Relaxed structures from a DFT study of an O vacancy near the interface of HfO2 on Si(001)

They can include metastable forms and reference structures, such as a clean host or a free molecule. Learned potentials proposed many of the starting structures, and made any amorphous part.

A periodic cell (H8Hf78O179Si208), relaxed in HSE06:
473
Lattice="10.8885 10.8885 0 -10.8885 10.8885 0 -0.3885 -0.5417 31.6355" pbc="T T T"
O 1.336 9.355 0.179
O 1.332 20.243 0.19
O 1.148 4.117 0.319
O 1.173 15.018 0.306
Si -3.26 8.38 0.403
Si 7.639 8.393 0.402
Si 0.164 10.481 0.399
Si -5.535 10.703 0.445
Si 5.36 10.708 0.444
Si 0.165 21.374 0.406
Si 2.37 3.054 0.558
Si 2.397 13.958 0.555
Si -0.038 5.186 0.661
Si 2.389 8.221 0.709
Si -5.047 15.908 0.749
Si 5.825 15.853 0.73
Si -0.031 16.068 0.661
Si 2.389 19.112 0.714
Si -3.447 14.096 0.753
Si 7.435 14.067 0.764
Si 1.221 1.308 1.707
Si -1.565 9.484 1.692
Si 9.327 9.489 1.7
Si 1.229 12.2 1.687
Si -4.36 12.239 1.839
Si -1.6 4.034 1.942
Si 3.963 4.113 1.902
Si -4.203 6.789 1.904
Si 6.714 6.813 1.94
Si -6.967 9.505 1.902
Si 3.924 9.504 1.895
Si 6.527 12.222 1.862
Si 3.967 14.99 1.934
Si 1.128 6.746 1.972
Si -1.593 14.926 1.95
Si 1.13 17.632 1.973
Si -2.88 10.878 3.108
Si 8.013 10.873 3.125
Si -0.172 2.608 3.16
Si -5.61 8.123 3.241
Si -0.269 8.157 3.204
Si -8.344 10.907 3.197
Si 2.543 10.906 3.188
Si -0.164 13.494 3.155
Si -0.264 19.046 3.208
Si 2.585 5.442 3.268
Si -2.852 5.473 3.309
Si 5.281 8.135 3.251
Si 5.209 13.547 3.293
Si -5.679 13.564 3.272
Si 2.582 16.33 3.278
Si -2.829 16.37 3.327
Si 1.19 4.02 4.53
Si -4.223 9.52 4.524
Si 1.15 9.522 4.522
Si 6.666 9.523 4.54
Si -1.538 12.192 4.542
Si 1.19 14.904 4.535
Si 1.153 20.411 4.528
Si 3.906 6.805 4.626
Si -7.014 12.219 4.627
Si 3.867 12.207 4.637
Si 9.349 12.196 4.553
Si -4.266 14.956 4.574
Si 6.619 14.951 4.581
Si 3.906 17.693 4.63
Si -1.513 6.809 4.658
Si -1.498 17.703 4.675
Si -0.133 5.401 5.927
Si -2.908 8.174 5.947
Si 2.512 8.169 5.922
Si -5.598 10.852 5.914
Si -0.195 10.85 5.926
Si 5.288 10.85 5.927
Si 10.695 10.851 5.931
Si -2.89 13.578 5.905
Si 7.997 13.579 5.914
Si -0.126 16.288 5.937
Si 2.514 19.058 5.926
Si 2.52 2.701 5.956
Si 5.264 5.416 5.954
Si 7.984 8.175 5.957
Si 2.519 13.586 5.961
Si 5.262 16.303 5.957
Si 1.16 1.333 7.287
Si -1.523 4.053 7.264
Si 3.897 4.057 7.312
Si -4.261 6.797 7.286
Si 1.198 6.774 7.304
Si 6.628 6.795 7.289
Si -6.979 9.505 7.267
Si -1.542 9.505 7.315
Si 3.906 9.5 7.271
Si 9.348 9.508 7.321
Si -4.25 12.22 7.284
Si 1.156 12.218 7.288
Si 6.635 12.222 7.292
Si -1.524 14.939 7.263
Si 3.896 14.944 7.316
Si 1.204 17.661 7.311
Si -0.182 2.702 8.645
Si -2.878 5.43 8.608
Si -5.638 8.137 8.64
Si 5.249 8.134 8.642
Si -8.34 10.866 8.615
Si 2.545 10.864 8.616
Si -0.184 13.588 8.646
Si -2.879 16.315 8.609
Si 2.552 5.421 8.685
Si -0.182 8.129 8.659
Si -2.904 10.865 8.673
Si 7.985 10.866 8.678
Si -5.616 13.574 8.653
Si 5.271 13.576 8.659
Si 2.556 16.309 8.691
Si -0.18 19.017 8.662
Si -1.53 1.354 10.01
Si 1.175 4.045 10.026
Si -4.234 4.085 9.967
Si -6.956 6.779 10.035
Si -1.539 6.756 10.014
Si 3.929 6.777 10.034
Si -9.678 9.502 9.98
Si -4.292 9.491 10.011
Si 1.207 9.5 9.981
Si 6.595 9.491 10.013
Si -7.005 12.21 9.998
Si -1.533 12.24 10.01
Si 3.881 12.209 9.999
Si 1.174 14.931 10.027
Si -4.235 14.97 9.966
Si -1.539 17.642 10.014
Si -0.135 -0.009 11.329
Si -2.876 2.754 11.338
Si -2.948 8.089 11.349
Si 7.941 8.088 11.348
Si -0.138 10.877 11.33
Si -2.879 13.639 11.339
Si 2.538 2.674 11.382
Si -5.586 5.397 11.371
Si -0.172 5.41 11.396
Si 5.3 5.394 11.37
Si -8.331 8.153 11.36
Si 2.556 8.151 11.36
Si -5.667 10.852 11.371
Si 5.22 10.852 11.371
Si 2.536 13.561 11.384
Si -0.172 16.297 11.396
Si -1.539 9.489 12.575
Si 9.351 9.489 12.573
Si -4.312 12.313 12.614
Si 6.577 12.316 12.609
Si 3.931 4.026 12.708
Si 1.237 6.766 12.714
Si 3.933 14.915 12.706
Si 1.239 17.654 12.711
Si 1.19 1.322 12.78
Si -1.528 4.061 12.783
Si -4.265 6.729 12.793
Si 6.622 6.728 12.791
Si -7.01 9.486 12.779
Si 3.876 9.485 12.778
Si 1.188 12.208 12.78
Si -1.528 14.946 12.781
Si -2.906 10.929 13.796
Si 7.983 10.931 13.788
Si -0.203 8.144 13.945
Si -0.201 19.032 13.941
Si 2.64 5.405 14.081
Si -5.672 8.082 14.128
Si 5.217 8.083 14.124
Si -5.625 13.579 14.116
Si 5.267 13.582 14.114
Si 2.641 16.293 14.077
Si -0.13 2.725 14.154
Si -2.894 5.372 14.194
Si -8.35 10.858 14.181
Si 2.536 10.856 14.181
Si -0.132 13.611 14.155
Si -2.893 16.26 14.19
Si -4.215 9.592 15.138
Si 6.674 9.595 15.131
Si -1.65 1.318 15.278
Si -1.649 12.204 15.286
Si -1.424 6.768 15.398
Si -9.772 9.415 15.409
Si 1.111 9.417 15.414
Si -1.423 17.656 15.394
Si 1.302 4.091 15.505
Si -6.931 12.191 15.548
Si 3.961 12.191 15.538
Si 1.304 14.978 15.497
Si -4.3 4.025 15.582
Si -6.969 6.712 15.612
Si 3.92 6.717 15.611
Si -4.298 14.91 15.575
Si -2.781 8.346 16.423
Si 8.112 8.352 16.413
Si 10.324 10.599 16.54
Si 1.98 7.611 16.63
Si -0.572 10.594 16.554
Si 1.983 18.499 16.63
Si 0.328 5.862 16.708
Si -5.34 10.874 16.735
Si 5.551 10.877 16.729
Si 0.33 16.748 16.701
Si -3.214 13.179 16.755
Si 7.678 13.181 16.753
Si 2.91 2.967 16.878
Si 2.907 13.847 16.869
Si 5.145 5.202 17.079
Si 5.137 16.085 17.091
O -1.721 9.487 17.193
O 9.175 9.491 17.182
O -3.91 7.653 17.318
O 6.983 7.672 17.318
O -4.258 12 17.299
O 6.635 12 17.293
O 4.034 4.019 17.547
O 4.026 14.898 17.543
H -2.511 2.83 17.944
O 5.003 9.908 17.949
H -2.522 13.723 17.949
O -0.294 0.418 18.003
H 2.18 8.041 18.03
O -5.886 9.901 17.952
O -0.304 11.297 18.018
H 2.193 18.929 18.03
O -0.025 5.417 18.218
O 2.337 13.19 18.248
O -0.028 16.294 18.207
O 2.357 2.336 18.282
O -5.165 5.752 18.515
O 5.745 5.756 18.496
Hf -4.906 7.99 19.028
Hf 5.981 8.005 19.023
Hf -1.669 10.229 19.312
Hf 9.234 10.229 19.293
Hf 0.998 1.392 19.447
O -3.164 8.964 19.403
O 7.726 8.978 19.405
Hf 0.998 12.284 19.448
O -9.205 10.299 19.524
O 1.682 10.301 19.538
O -6.97 7.896 19.578
O 3.908 7.901 19.556
Hf -7.199 10.002 19.699
Hf 3.687 10.013 19.698
O -0.311 2.832 19.778
O -0.31 13.72 19.786
O -2.3 17.024 19.847
O -2.3 6.132 19.863
O -2.808 11.783 19.902
O 8.094 11.777 19.89
O -6.566 11.961 19.934
O 4.346 11.954 19.946
Hf -0.759 4.851 19.973
Hf -0.766 15.733 19.959
O -4.924 13.898 20.057
O 5.989 13.9 20.055
Hf -6.963 14.069 20.182
Hf 3.961 14.061 20.227
O -0.779 8.752 20.316
O -0.774 19.635 20.298
Hf -4.044 15.844 20.43
O 2.474 4.576 20.478
Hf -4.043 4.947 20.463
O 2.501 15.452 20.488
O -5.389 9.746 20.62
O 5.495 9.719 20.611
O -2.38 14.652 20.649
O -2.363 3.771 20.674
O -4.363 7.115 20.734
O 6.533 7.116 20.718
O -0.394 0.373 20.76
O -0.396 11.267 20.77
Hf -4.651 11.812 20.777
Hf 6.26 11.771 20.789
O 4.808 5.086 20.994
Hf 3.317 6.634 21.098
O -8.812 12.856 21.066
O 2.1 12.865 21.053
O 4.828 15.948 21.066
Hf 3.35 17.509 21.143
Hf -2.504 7.845 21.177
Hf -2.501 18.732 21.161
Hf -1.665 2 21.381
Hf -1.672 12.889 21.395
Hf -10.027 9.576 21.461
Hf 0.859 9.584 21.471
O 0.354 16.164 21.533
O 0.355 5.266 21.56
O 1.516 7.648 21.562
O -7.942 10.064 21.615
O 2.962 10.06 21.623
O 1.526 18.532 21.575
O -3.241 9.868 21.881
O 7.617 9.893 21.892
O -3.574 12.817 22.225
O 7.331 12.807 22.2
O -6.895 13.83 22.213
O 4.052 13.772 22.245
Hf 1.688 3.801 22.293
O 4.445 7.63 22.303
O -6.455 7.673 22.332
Hf 1.671 14.7 22.278
O -1.732 6.363 22.43
O -1.74 17.246 22.413
O -3.976 4.94 22.508
O -3.98 15.831 22.479
O -0.189 2.803 22.556
O 5.248 11.348 22.644
O -5.666 11.383 22.627
O -0.208 13.717 22.552
Hf -7.706 11.743 22.732
Hf 3.202 11.748 22.736
Hf -5.173 9.114 22.753
Hf 5.699 9.099 22.751
O 3.025 5.471 22.927
O -0.672 8.745 22.875
O 3.039 16.33 22.936
O -0.69 19.629 22.851
Hf 0.18 6.765 23.008
Hf 0.168 17.651 22.995
Hf -5.908 15.528 23.131
O -3.463 7.96 23.249
O 7.422 7.958 23.231
O -9.795 10.665 23.231
O 1.118 10.657 23.245
Hf 5.022 15.426 23.232
O -1.594 11.643 23.373
O 9.252 11.642 23.402
O 2.081 2.258 23.722
Hf 8.623 9.75 23.714
Hf -2.255 9.778 23.712
O 2.058 13.154 23.672
Hf -3.034 6.009 24.028
Hf -3.038 16.896 24.018
Hf 0.225 1.472 24.089
O 0.89 5.029 24.075
Hf -4.215 12.395 24.11
Hf 0.238 12.371 24.08
Hf 6.781 12.372 24.111
O 0.862 15.927 24.061
O 1.671 7.716 24.338
O 1.633 18.607 24.342
O 6.68 10.346 24.429
O -4.2 10.382 24.377
O 5.964 14.121 24.404
O -5.158 14.156 24.382
O -5.134 5.988 24.525
O 5.771 5.986 24.514
O -7.58 10.57 24.457
O 3.328 10.629 24.487
O -0.931 6.637 24.847
O -5.875 8.6 24.767
O 4.982 8.569 24.75
O -0.957 17.521 24.837
Hf 2.632 5.969 24.96
Hf 2.605 16.87 24.956
O 3.68 15.142 25.089
O -2.323 4.412 25.235
O -2.384 15.293 25.242
Hf -9.213 9.564 25.261
Hf 1.679 9.573 25.252
O -5.857 12.209 25.511
O 0.244 13.742 25.544
O 0.269 2.847 25.55
O 5.145 12.209 25.61
O -2.041 9.606 25.707
O 8.875 9.605 25.704
O -2.997 12.419 25.749
Hf -0.354 4.793 25.779
O -3.217 7.038 25.849
O -10.132 11.278 25.78
O 0.76 11.292 25.779
O 7.994 12.393 25.774
Hf -0.389 15.679 25.773
O -3.217 17.938 25.837
Hf -6.117 10.274 25.909
Hf 4.806 10.255 25.888
Hf -6.56 14.03 26.037
Hf 5.699 7.242 26.109
Hf -5.194 7.254 26.104
Hf 4.4 13.882 26.394
O -7.228 6.839 26.479
O 3.686 6.782 26.49
O 1.454 5.627 26.558
Hf -1.454 7.769 26.563
O 1.41 16.539 26.553
Hf -1.456 18.656 26.572
O 0.357 8.725 26.703
O 0.367 19.588 26.73
O -7.826 9.504 26.787
O 3.075 9.465 26.77
Hf -3.06 3.277 26.881
O -4.927 4.155 26.909
Hf -3.109 14.157 26.906
O 6.235 9.163 27.049
O -5.06 14.936 26.954
O -4.646 9.196 27.054
O 2.662 2.752 27.281
Hf -2.87 10.717 27.344
Hf 8.045 10.74 27.323
O 2.534 13.572 27.338
Hf 0.521 1.812 27.354
O -1.078 3.381 27.375
Hf 0.498 12.702 27.354
O -1.115 14.257 27.366
O -0.944 5.989 27.518
O -0.988 16.867 27.509
O -1.043 11.367 27.843
O -1.028 0.501 27.852
O 4.522 11.176 27.941
O -6.351 11.197 27.962
O 7.144 12.565 28.048
Hf 2.38 6.639 28.139
O -4.757 6.714 28.115
O 6.132 6.694 28.114
O -3.731 12.547 28.07
Hf 2.358 17.55 28.121
O -1.951 8.886 28.212
O 8.945 8.907 28.209
O -9.418 11.111 28.532
O 1.458 11.093 28.54
O -3.05 4.31 28.742
O 3.726 5.268 28.716
Hf -0.049 9.713 28.686
O -3.074 15.201 28.738
O 3.694 16.156 28.664
Hf -0.034 20.611 28.691
Hf -7.732 9.937 28.823
Hf 3.137 9.909 28.786
O 4.754 13.81 28.776
Hf -5.011 4.866 28.89
O 0.624 2.97 29.041
Hf -0.708 4.621 29.023
O 1.653 8.439 28.973
O -9.225 8.465 28.997
Hf -0.766 15.505 29.022
Hf -5.05 15.736 28.962
O 0.557 13.861 29.074
Hf 2.619 3.569 29.152
O 1.269 5.34 29.204
O -6.515 8.412 29.227
O 4.372 8.41 29.238
Hf 6.356 8.442 29.177
Hf -4.533 8.457 29.192
O -3.907 10.39 29.217
O 6.948 10.405 29.177
O -6.059 13.844 29.204
Hf 2.531 14.495 29.154
O 1.224 16.247 29.185
Hf -5.215 12.034 29.31
Hf 5.66 12.023 29.276
O -3.416 7.354 30.515
O 7.51 7.393 30.511
O -0.649 10.242 30.514
O 10.25 10.25 30.518
O -6.458 10.816 30.649
O 4.454 10.849 30.655
O -5.52 4.84 30.806
O -8.193 13.256 30.758
O 2.769 13.328 30.759
O -1.094 5.102 30.904
H -3.558 13.217 30.928
H 7.267 13.184 30.924
O -5.453 15.952 30.878
O -1.108 15.979 30.913
H 2.655 7.007 31.191
H 2.658 17.9 31.195
O -4.815 9.005 31.615
O 6.077 9.01 31.613
